Relaxed structures from a DFT study of P substituting for Si at the coincidence interface of Si-terminated CoSi2(111) with Ta-terminated WC-type TaN(0001)

They can include metastable forms and reference structures, such as a clean host or a free molecule. Learned potentials proposed many of the starting structures, and made any amorphous part.

A periodic cell (Co35N36PSi69Ta48), relaxed in r2SCAN with the first 45 atoms held:
189
Lattice="9.3964 3.255 0 -7.5171 6.51 0 -0.1639 0.9145 26.5371" pbc="T T T"
Si 1.687 0.742 0.128
Si -0.131 4.011 0.103
Si 3.576 4.045 0.129
Si 7.318 3.988 0.099
Si -3.946 4.058 0.101
Si -2.024 7.272 0.135
Si 1.707 7.274 0.096
N 1.868 2.199 21.622
N -0.972 2.737 21.575
N 6.531 3.838 21.599
N 3.727 4.382 21.619
N 0.939 4.903 21.608
N -1.88 5.462 21.583
N -4.708 6.033 21.604
N 5.61 6.568 21.572
N -2.832 8.194 21.626
N 2.803 7.103 21.67
N -0.011 7.632 21.677
N 1.852 9.805 21.669
Ta 0.573 3.221 23.025
Ta 5.259 4.99 23.018
Ta -3.072 6.56 23.031
Ta -2.212 3.837 23.082
Ta 8.086 4.396 23.073
Ta 2.438 5.461 23.113
Ta -0.325 5.97 23.085
Ta -5.94 7.055 23.11
Ta 4.397 7.661 23.074
Ta -1.253 8.77 23.114
Ta 3.425 2.756 23.169
Ta 1.547 8.18 23.328
Si 5.187 3.729 25.204
Si 1.699 3.808 25.207
Si 3.328 7.011 25.234
Si -0.369 7.232 25.238
Si -4.138 7.261 25.209
Si 1.672 10.322 25.232
Si -2.219 3.852 25.54
Co -0.35 2.758 25.626
Co -2.204 6.015 25.647
Co 5.301 6.028 25.629
Co -5.937 5.936 25.697
Co 1.456 6.027 25.702
Co -0.284 9.345 25.703
Co 3.421 2.764 26.134
Si -0.172 1.839 1.575
Si -5.805 5.096 1.585
Si -2.034 5.105 1.581
Si 1.705 5.105 1.588
Si 5.465 5.113 1.575
Si -0.158 8.365 1.589
Si 3.594 1.846 1.792
Co -3.917 4.02 2.344
Co -0.167 4.009 2.349
Co 7.346 4.026 2.345
Co 1.678 0.742 2.38
Co 3.593 4.055 2.383
Co -2.007 7.255 2.388
Co 1.715 7.272 2.353
Si -2.045 2.934 3.152
Si 1.706 2.932 3.161
Si 5.483 2.94 3.16
Si -3.92 6.179 3.154
Si -0.14 6.167 3.163
Si 3.599 6.214 3.153
Si 1.687 9.431 3.163
Si -3.917 4.018 4.663
Si -0.158 4.014 4.671
Si 3.601 4.013 4.69
Si 7.357 4.021 4.667
Si -5.804 7.264 4.685
Si -2.029 7.271 4.694
Si 1.719 7.267 4.675
Co -2.042 2.939 5.449
Co -3.912 6.189 5.439
Co 3.604 6.181 5.441
Co 1.721 2.923 5.451
Co 5.49 2.933 5.451
Co -0.153 6.182 5.459
Co 1.71 9.436 5.454
Si -0.166 1.846 6.204
Si 3.608 1.847 6.217
Si -2.033 5.104 6.229
Si 1.725 5.095 6.215
Si 5.485 5.102 6.229
Si -0.156 8.351 6.24
Si 3.604 8.353 6.184
Si 1.724 2.92 7.74
Si 5.508 2.941 7.736
Si -2.057 2.952 7.745
Si -3.882 6.208 7.724
Si 3.606 6.151 7.732
Si 1.729 9.421 7.745
Si -0.15 6.18 7.756
Co -0.195 1.854 8.517
Co 3.648 1.868 8.536
Co 1.728 5.079 8.522
Co 3.666 8.317 8.474
Co -2.037 5.118 8.556
Co 5.481 5.093 8.557
Co -0.158 8.35 8.567
Si -5.789 7.261 9.122
Si 1.759 7.264 9.234
Si -3.87 3.995 9.345
Si -0.164 4.021 9.314
Si 3.596 4.015 9.327
Si 7.354 4.001 9.319
Si -2.024 7.275 9.352
Si -0.168 1.842 10.749
Si 3.676 8.332 10.717
Si 3.605 1.831 10.788
Si -2.035 5.144 10.8
Si 1.735 5.078 10.777
Si 5.476 5.072 10.805
Si -0.143 8.357 10.822
Co -5.808 7.262 11.337
Co 1.84 7.304 11.519
Co -0.202 4.042 11.696
Co 7.281 3.949 11.771
Co 3.554 4.063 11.786
Co -3.719 3.892 11.858
Co -2.055 7.2 11.903
Si 0.026 6.288 12.083
Si 1.718 2.801 12.224
Si 5.342 2.917 12.18
Si -4.131 6.139 12.248
Si 3.684 6.25 12.159
Si 1.818 9.509 12.233
P -1.872 2.749 12.293
Ta 5.298 4.925 14.155
Ta 3.437 2.791 14.297
Ta 8.121 4.36 14.337
Ta 2.446 5.465 14.302
Ta -5.948 7.122 14.257
Ta 4.387 7.661 14.329
Ta 0.549 3.321 14.404
Ta -2.233 3.875 14.398
Ta 1.541 8.12 14.366
Ta -1.215 8.681 14.376
Ta -0.388 5.987 14.45
Ta -3.098 6.576 14.46
N 3.741 4.389 15.746
N 1.863 2.226 15.786
N -0.985 2.746 15.839
N 6.553 3.846 15.777
N -4.722 6.021 15.814
N 5.597 6.561 15.791
N 2.799 7.078 15.812
N -2.824 8.201 15.847
N 1.864 9.797 15.787
N 0.916 4.915 15.865
N -1.919 5.469 15.915
N -0.01 7.627 15.878
Ta 3.427 2.76 17.249
Ta 5.299 4.927 17.219
Ta -5.975 7.097 17.247
Ta 0.606 3.292 17.274
Ta -2.223 3.834 17.281
Ta 8.121 4.379 17.255
Ta 2.488 5.467 17.257
Ta -0.331 6.009 17.309
Ta -3.162 6.562 17.296
Ta 4.354 7.638 17.255
Ta 1.549 8.18 17.282
Ta -1.272 8.73 17.277
N 1.864 2.208 18.714
N -0.965 2.745 18.718
N 6.552 3.843 18.705
N 3.737 4.383 18.704
N 0.928 4.923 18.726
N -1.899 5.466 18.734
N -4.729 6.013 18.717
N 5.606 6.551 18.704
N 2.796 7.096 18.731
N -0.013 7.643 18.746
N -2.841 8.193 18.728
N 1.859 9.804 18.726
Ta 5.298 4.924 20.147
Ta 3.425 2.757 20.182
Ta 0.611 3.291 20.162
Ta -2.215 3.838 20.16
Ta 8.118 4.373 20.17
Ta 2.489 5.47 20.183
Ta -0.322 6.01 20.19
Ta -3.152 6.559 20.169
Ta -5.975 7.095 20.181
Ta 4.359 7.645 20.172
Ta 1.547 8.181 20.231
Ta -1.272 8.722 20.189

A slab (Co35N36PSi69Ta48), relaxed in r2SCAN with the first 45 atoms held:
189
Lattice="9.3964 3.255 0 -7.5171 6.51 0 0 0 37.41" pbc="T T F"
N -0.974 2.744 13.722
N -3.788 3.32 13.722
N 6.529 3.841 13.749
N 0.934 4.908 13.749
N -1.882 5.469 13.722
N -4.71 6.039 13.749
N -0.03 0.044 13.817
N 4.682 1.687 13.768
N 1.865 2.205 13.768
N 3.722 4.386 13.768
N 2.799 7.108 13.817
N -0.016 7.635 13.817
Ta -1.312 1.146 15.223
Ta 0.571 3.227 15.17
Ta -2.215 3.844 15.227
Ta -5.002 4.412 15.223
Ta 5.255 4.995 15.17
Ta -0.329 5.974 15.223
Ta -3.073 6.565 15.17
Ta 1.574 0.55 15.258
Ta 6.261 2.263 15.258
Ta 3.423 2.759 15.314
Ta 2.434 5.465 15.258
Ta 1.544 8.184 15.473
Si -0.207 0.553 17.38
Si 5.188 3.728 17.352
Si 1.702 3.803 17.352
Si 3.328 7.006 17.38
Si -0.368 7.228 17.38
Si -4.138 7.257 17.352
Si -2.215 3.844 17.686
Co -0.345 2.753 17.779
Co 7.234 2.831 17.846
Co -5.937 5.933 17.846
Co -2.204 6.009 17.779
Co 1.456 6.023 17.846
Co 5.302 6.026 17.779
Co 3.423 2.759 18.279
Si 1.526 1.652 18.813
Si -0.294 4.922 18.784
Si 7.155 4.897 18.784
Si -4.108 4.968 18.784
Si 3.413 4.956 18.813
Si -2.187 8.18 18.813
Si 1.544 8.184 18.778
P -0.017 7.641 4.663
Ta 1.57 0.591 6.511
Ta -1.278 1.116 6.507
Ta 6.211 2.244 6.485
Ta 3.408 2.782 6.509
Ta 0.592 3.277 6.508
Ta -2.213 3.816 6.506
Ta -5.013 4.404 6.51
Ta 5.277 4.94 6.508
Ta 2.472 5.484 6.508
Ta -0.343 5.974 6.484
Ta -3.141 6.562 6.505
Ta 1.583 8.199 6.491
N -0.021 7.643 7.946
N -0.016 0.051 7.992
N 4.668 1.679 7.986
N 1.857 2.216 7.987
N -0.965 2.743 7.977
N -3.782 3.302 7.984
N 6.55 3.851 7.986
N 3.723 4.397 7.979
N 0.92 4.921 7.986
N -1.906 5.465 7.983
N -4.707 6.02 7.979
N 2.804 7.101 7.991
Ta 1.545 0.589 9.416
Ta -1.276 1.126 9.41
Ta 6.243 2.217 9.404
Ta 3.422 2.762 9.413
Ta 0.603 3.299 9.409
Ta -2.214 3.842 9.405
Ta -5.034 4.39 9.413
Ta 5.299 4.93 9.409
Ta 2.48 5.476 9.413
Ta -0.334 6.015 9.4
Ta -3.15 6.559 9.406
Ta 1.544 8.185 9.415
N -0.023 0.04 10.88
N 4.678 1.68 10.866
N 1.86 2.213 10.868
N -0.965 2.752 10.861
N -3.784 3.306 10.859
N 6.553 3.841 10.863
N 3.73 4.388 10.869
N 0.919 4.93 10.862
N -1.895 5.472 10.858
N -4.72 6.018 10.865
N 2.792 7.105 10.88
N -0.017 7.643 10.874
Ta 1.541 0.588 12.332
Ta -1.28 1.122 12.321
Ta 6.244 2.214 12.329
Ta 3.423 2.76 12.332
Ta 0.607 3.297 12.305
Ta -2.214 3.844 12.3
Ta -5.039 4.396 12.321
Ta 5.297 4.928 12.305
Ta 2.484 5.475 12.332
Ta -0.325 6.015 12.318
Ta -3.151 6.562 12.305
Ta 1.543 8.184 12.373
Si -0.341 2.748 20.258
Si 7.188 2.764 20.269
Si -5.971 6.007 20.268
Si -2.204 6.014 20.259
Si 1.537 6.019 20.269
Si 5.296 6.024 20.26
Si 3.419 2.762 20.471
Co -4.086 4.933 21.033
Co -0.337 4.918 21.029
Co 7.174 4.934 21.033
Co 1.545 8.187 21.035
Co 1.507 1.654 21.073
Co 3.422 4.971 21.072
Co -2.184 8.166 21.067
Si -0.364 0.579 21.85
Si -2.215 3.843 21.835
Si 1.535 3.847 21.849
Si 5.306 3.849 21.846
Si -4.095 7.091 21.848
Si -0.313 7.081 21.836
Si 3.427 7.129 21.846
Si -0.334 4.925 23.35
Si 1.538 1.672 23.382
Si -4.09 4.933 23.355
Si 3.423 4.938 23.38
Si 7.179 4.93 23.355
Si -2.213 8.182 23.374
Si 1.545 8.188 23.356
Co -0.344 0.589 24.143
Co -2.213 3.843 24.13
Co 1.544 3.844 24.142
Co 5.301 3.843 24.137
Co -4.096 7.1 24.141
Co -0.33 7.093 24.116
Co 3.426 7.111 24.138
Si -0.338 2.759 24.896
Si 3.422 2.759 24.903
Si 7.178 2.751 24.881
Si -5.977 6.019 24.901
Si -2.211 6.012 24.875
Si 1.546 6.017 24.88
Si 5.303 6.015 24.89
Si -0.335 0.595 26.448
Si -2.215 3.837 26.435
Si 1.552 3.837 26.445
Si 5.301 3.846 26.437
Si -4.101 7.097 26.445
Si -0.333 7.095 26.411
Si 3.431 7.101 26.439
Co -0.335 2.767 27.21
Co 3.433 2.754 27.215
Co 7.179 2.754 27.179
Co -5.981 6.009 27.213
Co -2.212 6.008 27.175
Co 1.55 6.015 27.176
Co 5.304 6.012 27.202
Si 1.546 1.672 27.969
Si -4.092 4.933 27.969
Si -0.328 4.939 27.959
Si 3.421 4.924 27.975
Si 7.187 4.921 27.968
Si -2.205 8.171 27.963
Si 1.533 8.177 27.963
Si 3.465 2.728 29.516
Si -0.33 2.807 29.513
Si 7.182 2.773 29.471
Si -6.018 5.991 29.515
Si -2.227 6.004 29.467
Si 1.561 6.005 29.467
Si 5.303 6.012 29.499
Co 1.544 1.671 30.245
Co -0.33 4.985 30.234
Co -2.165 8.149 30.239
Co 1.494 8.153 30.238
Co -4.104 4.928 30.256
Co 3.43 4.915 30.264
Co 7.191 4.938 30.256
Si -0.322 0.599 30.87
Si -2.218 3.84 30.88
Si 1.551 3.821 30.87
Si 5.306 3.847 30.884
Si -4.114 7.101 30.87
Si 3.43 7.094 30.884

A slab (Co35N36PSi69Ta48), relaxed in r2SCAN with the first 45 atoms held:
189
Lattice="9.3964 3.255 0 -7.5171 6.51 0 0 0 37.41" pbc="T T F"
N -0.974 2.744 13.722
N -3.788 3.32 13.722
N 6.529 3.841 13.749
N 0.934 4.908 13.749
N -1.882 5.469 13.722
N -4.71 6.039 13.749
N -0.03 0.044 13.817
N 4.682 1.687 13.768
N 1.865 2.205 13.768
N 3.722 4.386 13.768
N 2.799 7.108 13.817
N -0.016 7.635 13.817
Ta -1.312 1.146 15.223
Ta 0.571 3.227 15.17
Ta -2.215 3.844 15.227
Ta -5.002 4.412 15.223
Ta 5.255 4.995 15.17
Ta -0.329 5.974 15.223
Ta -3.073 6.565 15.17
Ta 1.574 0.55 15.258
Ta 6.261 2.263 15.258
Ta 3.423 2.759 15.314
Ta 2.434 5.465 15.258
Ta 1.544 8.184 15.473
Si -0.207 0.553 17.38
Si 5.188 3.728 17.352
Si 1.702 3.803 17.352
Si 3.328 7.006 17.38
Si -0.368 7.228 17.38
Si -4.138 7.257 17.352
Si -2.215 3.844 17.686
Co -0.345 2.753 17.779
Co 7.234 2.831 17.846
Co -5.937 5.933 17.846
Co -2.204 6.009 17.779
Co 1.456 6.023 17.846
Co 5.302 6.026 17.779
Co 3.423 2.759 18.279
Si 1.526 1.652 18.813
Si -0.294 4.922 18.784
Si 7.155 4.897 18.784
Si -4.108 4.968 18.784
Si 3.413 4.956 18.813
Si -2.187 8.18 18.813
Si 1.544 8.184 18.778
Ta 1.543 0.589 6.506
Ta -1.275 1.131 6.505
Ta 6.243 2.217 6.506
Ta 3.423 2.76 6.504
Ta 0.605 3.302 6.502
Ta -2.215 3.845 6.5
Ta -5.035 4.388 6.505
Ta 5.302 4.929 6.502
Ta 2.483 5.473 6.506
Ta -0.335 6.016 6.505
Ta -3.155 6.558 6.502
Ta 1.544 8.185 6.511
N -0.022 0.045 7.984
N 4.677 1.676 7.98
N 1.858 2.216 7.98
N -0.962 2.758 7.977
N -3.782 3.303 7.977
N 6.555 3.844 7.98
N 3.735 4.387 7.98
N 0.918 4.93 7.98
N -1.9 5.473 7.977
N -4.721 6.015 7.98
N 2.795 7.101 7.984
N -0.02 7.643 7.984
Ta 1.543 0.589 9.412
Ta -1.275 1.13 9.409
Ta 6.243 2.216 9.412
Ta 3.423 2.759 9.409
Ta 0.605 3.301 9.405
Ta -2.215 3.844 9.401
Ta -5.036 4.388 9.409
Ta 5.301 4.929 9.405
Ta 2.483 5.473 9.412
Ta -0.334 6.016 9.409
Ta -3.154 6.558 9.405
Ta 1.544 8.184 9.424
N -0.024 0.041 10.88
N 4.678 1.679 10.866
N 1.86 2.214 10.866
N -0.964 2.755 10.857
N -3.784 3.306 10.857
N 6.554 3.842 10.863
N 3.732 4.386 10.866
N 0.92 4.93 10.862
N -1.896 5.473 10.857
N -4.722 6.017 10.862
N 2.793 7.104 10.88
N -0.017 7.643 10.88
Ta 1.541 0.589 12.331
Ta -1.28 1.123 12.32
Ta 6.244 2.214 12.331
Ta 3.423 2.759 12.331
Ta 0.607 3.297 12.304
Ta -2.215 3.844 12.299
Ta -5.039 4.396 12.32
Ta 5.297 4.929 12.304
Ta 2.485 5.475 12.331
Ta -0.325 6.014 12.321
Ta -3.152 6.562 12.304
Ta 1.544 8.184 12.376
Si -0.341 2.749 20.259
Si 7.188 2.765 20.269
Si -5.972 6.008 20.268
Si -2.204 6.016 20.259
Si 1.537 6.019 20.269
Si 5.296 6.024 20.26
Si 3.422 2.761 20.471
Co -4.086 4.934 21.031
Co -0.337 4.921 21.03
Co 7.174 4.935 21.031
Co 1.544 8.186 21.036
Co 1.508 1.655 21.071
Co 3.422 4.972 21.071
Co -2.181 8.166 21.069
Si -0.364 0.58 21.844
Si -2.215 3.844 21.832
Si 1.536 3.848 21.844
Si 5.307 3.851 21.843
Si -4.094 7.093 21.844
Si -0.312 7.082 21.837
Si 3.428 7.13 21.843
Si 1.539 1.674 23.379
Si -4.091 4.933 23.354
Si -0.334 4.929 23.354
Si 3.425 4.938 23.379
Si 7.179 4.933 23.354
Si -2.211 8.184 23.378
Si 1.545 8.188 23.359
Co -0.345 0.59 24.135
Co -2.214 3.847 24.125
Co 1.544 3.847 24.134
Co 5.303 3.845 24.133
Co -4.095 7.1 24.133
Co -0.33 7.095 24.124
Co 3.425 7.111 24.134
Si -0.338 2.761 24.887
Si 3.422 2.76 24.896
Si 7.178 2.755 24.89
Si -5.978 6.02 24.893
Si -2.213 6.014 24.884
Si 1.546 6.016 24.889
Si 5.303 6.017 24.884
Si -0.338 0.591 26.441
Si -2.214 3.845 26.433
Si 1.548 3.844 26.439
Si 5.304 3.843 26.435
Si -4.096 7.099 26.438
Si -0.332 7.097 26.425
Si 3.425 7.102 26.437
Co -0.334 2.763 27.191
Co 3.427 2.757 27.197
Co 7.18 2.752 27.192
Co -5.977 6.015 27.195
Co -2.21 6.015 27.187
Co 1.547 6.017 27.19
Co 5.304 6.014 27.187
Si 1.546 1.674 27.98
Si -4.096 4.928 27.97
Si -0.33 4.926 27.973
Si 3.429 4.924 27.977
Si 7.185 4.929 27.97
Si -2.217 8.182 27.98
Si 1.547 8.185 27.979
Si 3.443 2.749 29.502
Si -0.333 2.78 29.5
Si 7.183 2.772 29.473
Si -5.991 6.004 29.502
Si -2.226 6.008 29.47
Si 1.559 6.007 29.471
Si 5.303 6.013 29.492
Co 1.544 1.673 30.261
Co -4.086 4.933 30.259
Co 3.419 4.931 30.266
Co 7.185 4.922 30.258
Co -0.334 4.979 30.268
Co -2.17 8.157 30.276
Co 1.502 8.157 30.274
Si -0.328 0.589 30.907
Si -2.209 3.838 30.906
Si 1.541 3.838 30.905
Si 5.298 3.843 30.911
Si -4.098 7.105 30.905
P -0.334 7.098 30.92
Si 3.428 7.107 30.91

A slab (Co35N36PSi69Ta48), relaxed in r2SCAN with the first 45 atoms held:
189
Lattice="9.3964 3.255 0 -7.5171 6.51 0 0 0 37.41" pbc="T T F"
N -0.974 2.744 13.722
N -3.788 3.32 13.722
N 6.529 3.841 13.749
N 0.934 4.908 13.749
N -1.882 5.469 13.722
N -4.71 6.039 13.749
N -0.03 0.044 13.817
N 4.682 1.687 13.768
N 1.865 2.205 13.768
N 3.722 4.386 13.768
N 2.799 7.108 13.817
N -0.016 7.635 13.817
Ta -1.312 1.146 15.223
Ta 0.571 3.227 15.17
Ta -2.215 3.844 15.227
Ta -5.002 4.412 15.223
Ta 5.255 4.995 15.17
Ta -0.329 5.974 15.223
Ta -3.073 6.565 15.17
Ta 1.574 0.55 15.258
Ta 6.261 2.263 15.258
Ta 3.423 2.759 15.314
Ta 2.434 5.465 15.258
Ta 1.544 8.184 15.473
Si -0.207 0.553 17.38
Si 5.188 3.728 17.352
Si 1.702 3.803 17.352
Si 3.328 7.006 17.38
Si -0.368 7.228 17.38
Si -4.138 7.257 17.352
Si -2.215 3.844 17.686
Co -0.345 2.753 17.779
Co 7.234 2.831 17.846
Co -5.937 5.933 17.846
Co -2.204 6.009 17.779
Co 1.456 6.023 17.846
Co 5.302 6.026 17.779
Co 3.423 2.759 18.279
Si 1.526 1.652 18.813
Si -0.294 4.922 18.784
Si 7.155 4.897 18.784
Si -4.108 4.968 18.784
Si 3.413 4.956 18.813
Si -2.187 8.18 18.813
Si 1.544 8.184 18.778
Ta 1.543 0.589 6.506
Ta -1.275 1.131 6.505
Ta 6.243 2.217 6.506
Ta 3.423 2.76 6.504
Ta 0.604 3.302 6.502
Ta -2.215 3.845 6.5
Ta -5.035 4.388 6.505
Ta 5.302 4.929 6.502
Ta 2.483 5.473 6.506
Ta -0.335 6.016 6.505
Ta -3.155 6.558 6.502
Ta 1.544 8.185 6.511
N -0.022 0.045 7.984
N 4.677 1.676 7.98
N 1.858 2.216 7.979
N -0.962 2.758 7.976
N -3.782 3.303 7.977
N 6.555 3.844 7.98
N 3.735 4.387 7.979
N 0.918 4.93 7.98
N -1.901 5.473 7.976
N -4.721 6.015 7.98
N 2.795 7.101 7.984
N -0.02 7.643 7.984
Ta 1.543 0.589 9.412
Ta -1.275 1.13 9.409
Ta 6.243 2.216 9.412
Ta 3.423 2.759 9.409
Ta 0.605 3.301 9.405
Ta -2.215 3.844 9.4
Ta -5.036 4.388 9.409
Ta 5.301 4.929 9.405
Ta 2.483 5.473 9.412
Ta -0.334 6.016 9.409
Ta -3.154 6.558 9.405
Ta 1.544 8.184 9.424
N -0.024 0.041 10.88
N 4.677 1.679 10.866
N 1.86 2.213 10.866
N -0.964 2.755 10.857
N -3.784 3.306 10.857
N 6.554 3.842 10.863
N 3.732 4.386 10.866
N 0.92 4.93 10.862
N -1.897 5.473 10.857
N -4.722 6.017 10.862
N 2.793 7.104 10.88
N -0.017 7.643 10.88
Ta 1.541 0.589 12.331
Ta -1.28 1.123 12.32
Ta 6.244 2.214 12.331
Ta 3.423 2.759 12.331
Ta 0.607 3.297 12.304
Ta -2.215 3.844 12.299
Ta -5.039 4.396 12.32
Ta 5.297 4.929 12.304
Ta 2.485 5.475 12.331
Ta -0.325 6.014 12.32
Ta -3.152 6.562 12.304
Ta 1.544 8.184 12.376
Si -0.34 2.749 20.26
Si 7.19 2.763 20.268
Si -5.971 6.006 20.269
Si -2.202 6.014 20.259
Si 1.537 6.018 20.269
Si 5.297 6.022 20.26
Si 3.424 2.759 20.471
Co -4.084 4.931 21.031
Co -0.336 4.92 21.032
Co 7.175 4.934 21.032
Co 1.545 8.185 21.037
Co 1.509 1.653 21.071
Co 3.422 4.969 21.07
Co -2.179 8.163 21.068
Si -0.362 0.578 21.845
Si -2.213 3.842 21.835
Si 1.536 3.845 21.846
Si 5.309 3.848 21.841
Si -4.092 7.09 21.841
Si -0.311 7.08 21.842
Si 3.428 7.128 21.842
Si 1.541 1.67 23.38
Si -4.086 4.928 23.354
Si -0.332 4.924 23.355
Si 3.423 4.932 23.378
Si 7.183 4.93 23.356
Si -2.207 8.179 23.375
Si 1.547 8.186 23.359
Co -0.342 0.589 24.139
Co -2.209 3.84 24.132
Co 1.543 3.839 24.138
Co 5.305 3.841 24.13
Co -4.091 7.095 24.129
Co -0.327 7.09 24.131
Co 3.428 7.105 24.132
Si -0.336 2.756 24.911
Si 3.426 2.754 24.89
Si 7.18 2.752 24.886
Si -5.974 6.015 24.886
Si -2.211 6.01 24.881
Si 1.55 6.011 24.885
Si 5.304 6.012 24.88
Si -0.336 0.587 26.44
Si -2.205 3.837 26.436
Si 1.546 3.833 26.438
Si 5.302 3.837 26.432
Si -4.089 7.092 26.431
Si -0.327 7.093 26.433
Si 3.429 7.096 26.437
Co 7.184 2.75 27.187
Co -0.331 2.752 27.24
Co 3.427 2.751 27.191
Co -5.976 6.011 27.185
Co -2.209 6.008 27.184
Co 1.554 6.003 27.184
Co 5.31 6.011 27.181
Si 1.569 1.657 27.961
Si -4.094 4.927 27.966
Si -0.329 4.944 27.954
Si 3.437 4.921 27.973
Si 7.167 4.907 27.954
Si -2.211 8.175 27.973
Si 1.547 8.169 27.971
P -0.329 2.751 29.463
Si 3.422 2.755 29.494
Si 7.192 2.755 29.492
Si -5.989 6.018 29.489
Si -2.208 6.002 29.491
Si 1.552 5.983 29.489
Si 5.327 6.019 29.488
Co 1.49 1.7 30.246
Co -0.331 4.852 30.238
Co 7.248 4.953 30.238
Co -4.106 4.942 30.251
Co 3.458 4.927 30.259
Co 1.54 8.148 30.256
Co -2.209 8.175 30.255
Si 5.343 3.85 30.895
Si -4.119 7.115 30.895
Si -0.336 7.052 30.895
Si 3.429 7.092 30.907
Si -0.331 0.524 30.956
Si -2.257 3.863 30.951
Si 1.597 3.865 30.957

A slab (Co35N36PSi69Ta48), relaxed in r2SCAN with the first 45 atoms held:
189
Lattice="9.3964 3.255 0 -7.5171 6.51 0 0 0 37.41" pbc="T T F"
N -0.974 2.744 13.722
N -3.788 3.32 13.722
N 6.529 3.841 13.749
N 0.934 4.908 13.749
N -1.882 5.469 13.722
N -4.71 6.039 13.749
N -0.03 0.044 13.817
N 4.682 1.687 13.768
N 1.865 2.205 13.768
N 3.722 4.386 13.768
N 2.799 7.108 13.817
N -0.016 7.635 13.817
Ta -1.312 1.146 15.223
Ta 0.571 3.227 15.17
Ta -2.215 3.844 15.227
Ta -5.002 4.412 15.223
Ta 5.255 4.995 15.17
Ta -0.329 5.974 15.223
Ta -3.073 6.565 15.17
Ta 1.574 0.55 15.258
Ta 6.261 2.263 15.258
Ta 3.423 2.759 15.314
Ta 2.434 5.465 15.258
Ta 1.544 8.184 15.473
Si -0.207 0.553 17.38
Si 5.188 3.728 17.352
Si 1.702 3.803 17.352
Si 3.328 7.006 17.38
Si -0.368 7.228 17.38
Si -4.138 7.257 17.352
Si -2.215 3.844 17.686
Co -0.345 2.753 17.779
Co 7.234 2.831 17.846
Co -5.937 5.933 17.846
Co -2.204 6.009 17.779
Co 1.456 6.023 17.846
Co 5.302 6.026 17.779
Co 3.423 2.759 18.279
Si 1.526 1.652 18.813
Si -0.294 4.922 18.784
Si 7.155 4.897 18.784
Si -4.108 4.968 18.784
Si 3.413 4.956 18.813
Si -2.187 8.18 18.813
Si 1.544 8.184 18.778
Ta 1.543 0.589 6.506
Ta -1.275 1.131 6.505
Ta 6.243 2.217 6.506
Ta 3.423 2.76 6.504
Ta 0.605 3.302 6.503
Ta -2.215 3.845 6.5
Ta -5.035 4.388 6.505
Ta 5.302 4.929 6.503
Ta 2.483 5.473 6.506
Ta -0.335 6.016 6.505
Ta -3.155 6.558 6.503
Ta 1.544 8.185 6.511
N -0.022 0.045 7.985
N 4.677 1.676 7.98
N 1.858 2.216 7.98
N -0.962 2.758 7.977
N -3.782 3.303 7.977
N 6.555 3.844 7.98
N 3.735 4.387 7.98
N 0.918 4.93 7.98
N -1.9 5.473 7.977
N -4.721 6.015 7.98
N 2.795 7.101 7.985
N -0.02 7.643 7.985
Ta 1.543 0.589 9.412
Ta -1.275 1.13 9.409
Ta 6.243 2.216 9.412
Ta 3.423 2.759 9.41
Ta 0.605 3.301 9.405
Ta -2.215 3.844 9.401
Ta -5.036 4.388 9.409
Ta 5.301 4.929 9.405
Ta 2.483 5.473 9.412
Ta -0.334 6.016 9.409
Ta -3.154 6.558 9.405
Ta 1.544 8.184 9.424
N -0.024 0.041 10.88
N 4.677 1.679 10.866
N 1.86 2.213 10.866
N -0.964 2.755 10.858
N -3.784 3.306 10.857
N 6.554 3.842 10.863
N 3.732 4.386 10.866
N 0.92 4.93 10.862
N -1.897 5.473 10.858
N -4.722 6.017 10.863
N 2.793 7.104 10.88
N -0.017 7.643 10.88
Ta 1.541 0.589 12.331
Ta -1.28 1.123 12.32
Ta 6.244 2.214 12.331
Ta 3.423 2.759 12.331
Ta 0.607 3.297 12.304
Ta -2.215 3.844 12.299
Ta -5.039 4.396 12.32
Ta 5.297 4.929 12.304
Ta 2.485 5.475 12.331
Ta -0.325 6.014 12.321
Ta -3.152 6.562 12.304
Ta 1.544 8.184 12.376
Si -0.341 2.747 20.259
Si 7.19 2.762 20.268
Si -5.971 6.004 20.268
Si -2.203 6.013 20.258
Si 1.538 6.016 20.268
Si 5.297 6.022 20.26
Si 3.425 2.759 20.471
Co -4.083 4.93 21.033
Co -0.337 4.918 21.032
Co 7.174 4.932 21.033
Co 1.546 8.182 21.037
Co 1.509 1.652 21.068
Co 3.423 4.97 21.072
Co -2.178 8.163 21.07
Si -0.362 0.576 21.841
Si -2.213 3.839 21.837
Si 1.537 3.845 21.841
Si 5.307 3.847 21.847
Si -4.092 7.089 21.84
Si -0.311 7.078 21.841
Si 3.43 7.128 21.848
Si 1.543 1.668 23.375
Si -4.082 4.925 23.356
Si -0.332 4.923 23.353
Si 3.426 4.939 23.381
Si 7.177 4.923 23.357
Si -2.206 8.178 23.377
Si 1.548 8.181 23.359
Co -0.342 0.582 24.13
Co -2.206 3.832 24.134
Co 1.546 3.843 24.129
Co 5.297 3.839 24.14
Co -4.088 7.093 24.128
Co -0.326 7.089 24.131
Co 3.433 7.112 24.142
Si -0.331 2.75 24.889
Si 7.174 2.749 24.888
Si 3.419 2.752 24.897
Si -5.972 6.02 24.895
Si -2.205 6.001 24.883
Si 1.554 6.017 24.888
Si 5.306 6.011 24.891
Si -0.366 0.561 26.419
Si -2.187 3.816 26.445
Si 5.281 3.827 26.447
Si 1.553 3.874 26.417
Si -4.055 7.072 26.416
Si -0.327 7.088 26.435
Si 3.437 7.121 26.448
Co -0.279 2.722 27.201
Co 3.381 2.723 27.206
Co 7.167 2.744 27.19
Co -2.195 5.989 27.188
Co 1.561 6.025 27.191
Co 5.309 6.005 27.194
Co -5.968 6.065 27.204
P 1.552 1.666 27.948
Si -4.088 4.924 27.974
Si -0.313 4.914 27.976
Si 3.429 4.915 27.981
Si 7.192 4.916 27.974
Si -2.219 8.164 27.982
Si 1.549 8.188 27.982
Si 7.183 2.747 29.494
Si -0.354 2.763 29.509
Si 3.456 2.765 29.511
Si -5.966 5.975 29.511
Si -2.204 6.002 29.492
Si 1.554 6.009 29.494
Si 5.309 6.003 29.497
Co 1.551 1.663 30.154
Co -4.084 4.915 30.262
Co -0.325 4.92 30.264
Co 3.433 4.921 30.269
Co 7.186 4.917 30.261
Co -2.206 8.168 30.271
Co 1.548 8.174 30.27
Si -0.319 0.585 30.898
Si -2.207 3.833 30.927
Si 1.552 3.821 30.898
Si 5.311 3.832 30.933
Si -4.098 7.093 30.898
Si -0.328 7.087 30.925
Si 3.43 7.089 30.932
